Relaxed structures: Ta3WS7Se

One point defect at a time was put into Ta3WS7Se: Ta vacancy (site 3 of 3); S interstitial; N interstitial. The perfect cell has 36 atoms. Its lattice was held, and the atoms relaxed.

A neutral Ta vacancy (site 3 of 3) in Ta3WS7Se (Cm), 36-atom cell, relaxed in r2SCAN+rVV10:
35
Lattice="4.9552 2.8609 0.0016 0 -5.7219 -0.0008 -1.6575 -0.957 -24.7145" pbc="T T T"
S -0.002 -1.909 -23.295
S 3.301 -1.909 -23.294
S 1.65 0.952 -23.294
S -0.003 -3.813 -20.232
S 1.652 -0.957 -20.231
S 3.306 1.909 -20.23
Ta 1.651 -2.868 -18.669
Ta 0.005 0.003 -18.669
Ta 3.297 0.003 -18.668
S -0.003 -3.814 -17.111
S 1.651 -0.957 -17.11
S 3.305 1.908 -17.109
S 1.642 -2.828 -14.092
S -0.041 -0.024 -14.088
S 3.327 -0.025 -14.091
Ta -0.011 -1.915 -12.584
Ta 3.292 -1.913 -12.584
S 1.64 -2.821 -11.045
S -0.054 -0.031 -11.045
S 3.333 -0.03 -11.044
Se 0.001 -1.909 -7.912
Se 3.302 -1.906 -7.911
Se 1.649 0.952 -7.91
W -0.003 -3.816 -6.232
W 1.649 -0.955 -6.232
W 3.301 1.906 -6.234
S -0.004 -1.908 -4.735
S 3.301 -1.91 -4.734
S 1.65 0.953 -4.735
S 0.004 -3.812 -1.701
S 1.656 -0.951 -1.701
S 3.307 1.91 -1.7
Ta 1.656 -2.859 -0.141
Ta 0.004 0.002 -0.141
Ta 3.307 0.002 -0.14

A neutral Ta vacancy (site 3 of 3) in Ta3WS7Se (Cm), 36-atom cell, relaxed in rVV10:
35
Lattice="5.0179 2.8971 0.0025 0 -5.7942 -0.0013 -1.682 -0.9711 -24.7097" pbc="T T T"
S -0.005 -1.935 -23.266
S 3.34 -1.935 -23.265
S 1.667 0.963 -23.264
S -0.002 -3.863 -20.254
S 1.671 -0.968 -20.253
S 3.345 1.931 -20.251
Ta 1.671 -2.901 -18.669
Ta 0.001 0.001 -18.67
Ta 3.341 0.001 -18.668
S -0.003 -3.864 -17.089
S 1.67 -0.967 -17.088
S 3.343 1.93 -17.087
S 1.66 -2.868 -14.107
S -0.041 -0.024 -14.104
S 3.364 -0.025 -14.106
Ta -0.014 -1.94 -12.587
Ta 3.331 -1.94 -12.586
S 1.656 -2.858 -11.023
S -0.061 -0.035 -11.021
S 3.371 -0.034 -11.021
Se -0.003 -1.933 -7.938
Se 3.342 -1.933 -7.937
Se 1.67 0.964 -7.938
W -0.003 -3.865 -6.225
W 1.669 -0.967 -6.224
W 3.342 1.929 -6.223
S -0.004 -1.934 -4.707
S 3.341 -1.934 -4.706
S 1.669 0.963 -4.706
S 0.005 -3.86 -1.721
S 1.677 -0.963 -1.72
S 3.35 1.934 -1.718
Ta 1.677 -2.895 -0.138
Ta 0.004 0.003 -0.138
Ta 3.35 0.002 -0.136

A neutral S interstitial in Ta3WS7Se (Cm), 36-atom cell, relaxed in r2SCAN+rVV10:
37
Lattice="4.9552 2.8609 0.0016 0 -5.7219 -0.0008 -1.6575 -0.957 -24.7145" pbc="T T T"
Ta -0.051 -3.844 -24.667
Ta 1.601 -0.983 -24.667
Ta 3.252 1.878 -24.666
S -0.051 -1.937 -23.119
S 3.252 -1.937 -23.118
S 1.6 0.924 -23.118
S -0.048 -3.844 -20.412
S 3.254 -3.842 -20.411
S 1.601 -0.983 -20.411
Ta 1.602 -2.89 -18.869
Ta -0.05 -0.029 -18.869
Ta 3.253 -0.029 -18.871
S -0.053 -3.842 -17.316
S 1.605 -0.981 -17.315
S 3.253 1.875 -17.314
S 1.605 -2.889 -14.643
S -0.048 -0.027 -14.643
S 3.256 -0.027 -14.543
Ta 1.538 -4.758 -13.087
Ta 3.256 -2.011 -13.087
Ta 0.018 -1.897 -13.088
S 3.256 -0.027 -11.652
S 1.604 -2.889 -11.478
S -0.048 -0.028 -11.478
S 3.259 -0.025 -9.716
Se 1.584 -4.78 -7.358
Se 3.259 -1.96 -7.357
Se -0.021 -1.919 -7.358
W -0.053 -3.836 -5.687
W 1.616 -0.975 -5.687
W 3.259 1.871 -5.686
S 1.601 -4.791 -4.204
S -0.04 -1.93 -4.204
S 3.258 -1.939 -4.203
S -0.045 -3.84 -1.501
S 1.607 -0.98 -1.5
S 3.259 1.881 -1.499

A neutral S interstitial in Ta3WS7Se (Cm), 36-atom cell, relaxed in rVV10:
37
Lattice="5.0179 2.8971 0.0025 0 -5.7942 -0.0013 -1.682 -0.9711 -24.7097" pbc="T T T"
Ta -0.055 -3.895 -24.666
Ta 1.617 -0.998 -24.665
Ta 3.29 1.899 -24.663
S -0.056 -1.964 -23.099
S 3.289 -1.964 -23.098
S 1.617 0.933 -23.098
S -0.051 -3.894 -20.423
S 3.293 -3.892 -20.422
S 1.619 -0.997 -20.422
Ta 1.62 -2.928 -18.861
Ta -0.053 -0.03 -18.861
Ta 3.292 -0.031 -18.863
S -0.057 -3.891 -17.289
S 1.623 -0.994 -17.288
S 3.292 1.896 -17.286
S 1.623 -2.926 -14.648
S -0.049 -0.028 -14.648
S 3.296 -0.029 -14.547
Ta 1.552 -4.817 -13.073
Ta 3.295 -2.042 -13.071
Ta 0.021 -1.919 -13.073
S 3.295 -0.029 -11.634
S 1.622 -2.926 -11.436
S -0.051 -0.029 -11.436
S 3.299 -0.027 -9.673
Se 1.596 -4.837 -7.403
Se 3.3 -1.994 -7.402
Se -0.015 -1.94 -7.403
W -0.058 -3.883 -5.698
W 1.638 -0.986 -5.697
W 3.299 1.891 -5.695
S 1.619 -4.852 -4.197
S -0.04 -1.954 -4.197
S 3.298 -1.967 -4.196
S -0.046 -3.889 -1.524
S 1.627 -0.992 -1.522
S 3.3 1.905 -1.521

A neutral N interstitial in Ta3WS7Se (Cm), 36-atom cell, relaxed in r2SCAN+rVV10:
37
Lattice="4.9552 2.8609 0.0016 0 -5.7219 -0.0008 -1.6575 -0.957 -24.7145" pbc="T T T"
S 1.618 -4.757 -23.238
S -0.033 -1.897 -23.238
S 3.27 -1.897 -23.237
S 0.052 -3.848 -20.35
S 1.706 -0.99 -20.349
S 3.359 1.872 -20.348
Ta 1.707 -2.901 -18.797
Ta 0.059 -0.035 -18.797
Ta 3.356 -0.035 -18.794
S 0.056 -3.852 -17.238
S 1.708 -0.995 -17.237
S 3.364 1.873 -17.237
S 3.411 -0.064 -14.395
S 1.787 -2.967 -14.281
S 0.158 -0.067 -14.281
Ta 0.109 -2.003 -12.79
Ta 3.438 -1.957 -12.79
Ta 1.811 0.859 -12.636
N 3.459 -0.092 -11.751
S 1.728 -2.798 -11.186
S -0.019 -0.102 -11.186
S 2.821 0.277 -10.272
Se 1.54 -4.705 -7.666
Se -0.085 -1.854 -7.693
Se 3.213 -1.863 -7.692
W -0.105 -3.756 -6.009
W 3.216 -3.763 -6.014
W 1.561 -0.907 -6.014
S 1.557 -4.716 -4.518
S -0.092 -1.853 -4.512
S 3.208 -1.859 -4.511
S -0.031 -3.798 -1.635
S 3.272 -3.798 -1.634
S 1.621 -0.937 -1.634
Ta 1.622 -2.845 -0.08
Ta 4.926 -2.846 -0.079
Ta 3.274 0.016 -0.079

A neutral N interstitial in Ta3WS7Se (Cm), 36-atom cell, relaxed in rVV10:
37
Lattice="5.0179 2.8971 0.0025 0 -5.7942 -0.0013 -1.682 -0.9711 -24.7097" pbc="T T T"
S 1.631 -4.818 -23.211
S -0.042 -1.921 -23.211
S 3.304 -1.921 -23.21
S 0.051 -3.898 -20.367
S 1.725 -1.002 -20.365
S 3.398 1.895 -20.364
Ta 1.727 -2.936 -18.793
Ta 0.055 -0.037 -18.793
Ta 3.398 -0.037 -18.79
S 0.056 -3.902 -17.213
S 1.727 -1.008 -17.212
S 3.403 1.895 -17.211
S 3.462 -0.071 -14.418
S 1.814 -3.011 -14.302
S 0.166 -0.068 -14.302
Ta 0.116 -2.027 -12.794
Ta 3.484 -1.988 -12.793
Ta 1.843 0.864 -12.634
N 3.518 -0.102 -11.741
S 1.752 -2.841 -11.163
S -0.013 -0.103 -11.163
S 2.88 0.263 -10.237
Se 1.548 -4.76 -7.691
Se -0.092 -1.873 -7.724
Se 3.246 -1.886 -7.722
W -0.116 -3.8 -6.002
W 3.25 -3.809 -6.008
W 1.575 -0.917 -6.008
S 1.569 -4.773 -4.494
S -0.1 -1.873 -4.488
S 3.241 -1.881 -4.486
S -0.036 -3.844 -1.655
S 3.309 -3.844 -1.654
S 1.636 -0.947 -1.654
Ta 1.638 -2.88 -0.078
Ta 4.983 -2.88 -0.077
Ta 3.311 0.017 -0.077
